Relaxed point defects in SrY2O4 (Pnma)

Each is one defect in a periodic cell, named by the atoms that it adds and removes. Nearby atoms may have rearranged, and its site needn't be the most stable one. Unless it was free, the lattice is the bulk crystal's, which may come from another functional.

One interstitial K atom (KO48Sr12Y24, charge +1), loosely relaxed in r2SCAN:
85
Lattice="10.0724 0 0 0 10.2278 0 0 0 11.9203" pbc="T T T"
O 1.212 5.933 0.231
O 1.213 9.408 0.235
O 1.308 2.556 0.251
O 4.315 2.557 0.928
O 4.346 5.879 0.908
O 4.349 9.462 0.908
Y 9.324 2.556 1.344
Y 9.314 5.968 1.327
Y 5.816 7.668 1.342
Y 9.314 9.373 1.327
Y 5.855 0.861 1.355
Y 5.853 4.254 1.354
Sr 2.531 0.857 1.767
Sr 2.529 4.258 1.767
O 7.209 2.558 2.134
O 7.175 5.989 2.098
O 7.174 9.35 2.096
Sr 2.418 7.67 2.426
O 9.95 0.831 2.596
O 9.95 4.281 2.596
O 9.942 7.67 2.637
O 4.908 0.84 3.391
O 4.908 4.273 3.391
O 4.8 7.671 3.374
O 2.148 2.557 3.882
O 2.132 5.982 4.067
Sr 7.526 7.671 4.147
O 2.133 9.358 4.067
Sr 7.563 0.86 4.175
Sr 7.563 4.252 4.178
Y 0.79 0.868 4.643
Y 4.281 2.556 4.628
Y 0.789 4.245 4.644
Y 4.317 5.943 4.713
Y 4.318 9.398 4.714
Y 0.657 7.671 4.795
O 9.336 2.556 5.054
O 9.3 5.963 5.064
O 9.301 9.379 5.065
O 6.333 2.555 5.706
O 6.354 5.97 5.732
O 6.354 9.371 5.732
O 3.817 0.868 6.206
O 3.818 4.245 6.205
O 3.834 7.67 6.232
O 0.76 0.844 6.891
O 0.761 4.269 6.892
O 0.702 7.669 6.975
Y 5.863 0.889 7.259
Y 9.339 2.557 7.316
Y 5.864 4.223 7.258
Y 9.243 5.929 7.302
Y 5.869 7.671 7.278
Y 9.244 9.409 7.303
Sr 2.585 2.556 7.744
Sr 2.532 5.969 7.7
Sr 2.533 9.371 7.701
O 7.958 0.885 8.052
O 7.957 4.228 8.055
O 7.971 7.669 8.099
O 5.18 2.556 8.538
O 5.328 5.938 8.523
O 5.326 9.403 8.523
O 0.167 2.556 9.368
O 0.048 5.9 9.359
O 0.049 9.441 9.358
O 2.832 7.668 9.496
O 2.938 0.851 9.833
O 2.939 4.263 9.832
Sr 7.625 2.554 10.146
Sr 7.619 5.936 10.147
Sr 7.622 9.404 10.144
Y 0.601 7.671 10.419
Y 4.423 5.836 10.452
Y 4.421 9.507 10.452
Y 0.795 0.861 10.634
Y 4.267 2.556 10.602
Y 0.796 4.25 10.633
O 5.837 0.884 10.98
O 5.837 4.227 10.979
O 5.729 7.672 10.995
O 8.815 0.865 11.719
O 8.816 4.246 11.717
O 8.79 7.67 11.651
K 2.943 7.67 11.839

One interstitial K atom (KO48Sr12Y24, charge -1), loosely relaxed in r2SCAN:
85
Lattice="10.0724 0 0 0 10.2278 0 0 0 11.9203" pbc="T T T"
O 1.214 9.368 0.033
O 1.158 2.663 0.09
O 1.172 5.877 0.096
O 4.294 9.367 0.809
O 4.243 2.582 0.934
O 4.244 5.941 0.938
Sr 2.333 1.082 1.203
Y 9.317 9.378 1.243
Y 5.797 0.846 1.34
Y 9.265 2.568 1.271
Y 5.814 4.262 1.339
Y 9.265 5.959 1.27
Sr 2.335 7.435 1.282
Y 5.799 7.675 1.335
Sr 2.47 4.261 1.808
O 7.209 9.375 2.044
O 7.178 2.534 2.097
O 7.179 5.988 2.108
O 0.112 0.827 2.442
O 0.1 7.7 2.448
O 9.964 4.261 2.524
K 3.059 9.423 2.857
O 4.938 4.262 3.417
O 4.998 0.755 3.528
O 4.973 7.78 3.512
O 2.169 2.553 3.897
O 2.168 5.957 3.883
Sr 7.529 4.261 4.147
Sr 7.508 0.856 4.168
Sr 7.504 7.669 4.17
Y 0.757 0.882 4.642
Y 0.785 4.263 4.602
Y 0.759 7.644 4.643
Y 4.282 2.541 4.662
Y 4.278 5.986 4.657
O 9.273 9.377 4.93
O 9.293 2.564 4.968
O 9.293 5.959 4.968
O 2.115 9.376 5
Y 4.451 9.372 5.089
O 6.36 2.555 5.774
O 6.354 5.97 5.77
O 6.483 9.373 5.91
O 3.791 4.264 6.195
O 3.889 0.947 6.35
O 3.887 7.574 6.346
O 0.734 4.26 6.832
O 0.667 0.899 6.878
O 0.668 7.624 6.875
Y 9.231 2.574 7.234
Y 9.238 5.948 7.236
Y 9.146 9.37 7.195
Y 5.826 4.261 7.256
Y 5.87 0.913 7.407
Y 5.866 7.612 7.407
Sr 2.353 9.373 7.573
Sr 2.508 2.58 7.736
Sr 2.516 5.947 7.74
O 7.962 0.865 8.127
O 7.915 4.264 8.065
O 7.957 7.655 8.126
O 5.246 2.606 8.608
O 5.24 5.915 8.606
O 5.298 9.377 8.612
O 0.107 2.586 9.242
O 0.104 5.945 9.246
O 0.129 9.373 9.175
O 2.89 4.265 9.766
O 2.875 7.634 9.847
O 2.867 0.9 9.89
Sr 7.554 2.583 10.123
Sr 7.557 5.943 10.128
Sr 7.518 9.375 10.151
Y 0.661 0.846 10.419
Y 0.682 7.678 10.432
Y 0.742 4.267 10.513
Y 4.217 9.376 10.516
Y 4.269 2.594 10.574
Y 4.263 5.942 10.579
O 5.774 0.884 11.014
O 5.784 4.265 11.028
O 5.777 7.645 11.007
O 8.802 0.861 11.638
O 8.804 7.665 11.642
O 8.757 4.264 11.682

One interstitial K atom (KO48Sr12Y24, atomic moments summing to 0.7 μB), loosely relaxed in r2SCAN:
85
Lattice="10.0724 0 0 0 10.2278 0 0 0 11.9203" pbc="T T T"
O 1.155 2.665 0.094
O 1.171 5.877 0.102
O 1.239 9.367 0.054
O 4.311 9.371 0.814
O 4.26 2.583 0.932
O 4.261 5.94 0.937
Sr 2.346 1.102 1.178
Y 9.325 9.375 1.248
Y 5.806 0.846 1.337
Y 9.268 2.567 1.276
Y 5.823 4.261 1.341
Y 9.266 5.96 1.277
Sr 2.347 7.412 1.272
Y 5.805 7.681 1.335
Sr 2.483 4.255 1.825
O 7.207 9.377 2.036
O 7.173 2.532 2.097
O 7.171 5.991 2.102
O 0.127 0.824 2.433
O 0.108 7.7 2.443
O 9.965 4.262 2.522
K 3.022 9.426 2.842
O 4.928 4.261 3.412
O 4.978 0.748 3.515
O 4.951 7.785 3.501
O 2.162 2.553 3.898
O 2.162 5.964 3.881
Sr 7.496 0.856 4.185
Sr 7.527 4.263 4.163
Sr 7.497 7.667 4.178
Y 0.753 0.881 4.641
Y 0.783 4.264 4.603
Y 0.754 7.645 4.642
Y 4.279 2.537 4.66
Y 4.275 5.986 4.657
O 9.264 9.377 4.93
O 9.293 2.564 4.967
O 9.293 5.959 4.97
O 2.108 9.374 4.995
Y 4.446 9.373 5.076
O 6.356 2.554 5.768
O 6.351 5.975 5.762
O 6.47 9.371 5.91
O 3.788 4.262 6.194
O 3.887 0.943 6.345
O 3.888 7.578 6.341
O 0.729 4.26 6.835
O 0.664 0.899 6.881
O 0.663 7.624 6.879
Y 9.235 2.574 7.239
Y 9.24 5.948 7.243
Y 9.147 9.374 7.201
Y 5.827 4.265 7.255
Y 5.868 0.908 7.407
Y 5.865 7.613 7.412
Sr 2.358 9.372 7.562
Sr 2.513 2.58 7.732
Sr 2.519 5.946 7.733
O 7.965 0.868 8.125
O 7.92 4.262 8.059
O 7.962 7.656 8.12
O 5.251 2.608 8.602
O 5.245 5.914 8.604
O 5.281 9.377 8.606
O 0.126 9.372 9.186
O 0.106 2.587 9.25
O 0.105 5.946 9.255
O 2.895 4.265 9.77
O 2.868 0.904 9.908
O 2.874 7.627 9.861
Sr 7.558 2.585 10.131
Sr 7.56 5.944 10.129
Sr 7.513 9.373 10.157
Y 0.659 0.847 10.41
Y 0.68 7.677 10.428
Y 0.747 4.267 10.516
Y 4.21 9.373 10.517
Y 4.278 2.595 10.566
Y 4.269 5.94 10.572
O 5.775 0.882 11.011
O 5.785 4.266 11.029
O 5.776 7.644 11.01
O 8.809 0.855 11.641
O 8.809 7.668 11.645
O 8.756 4.266 11.689
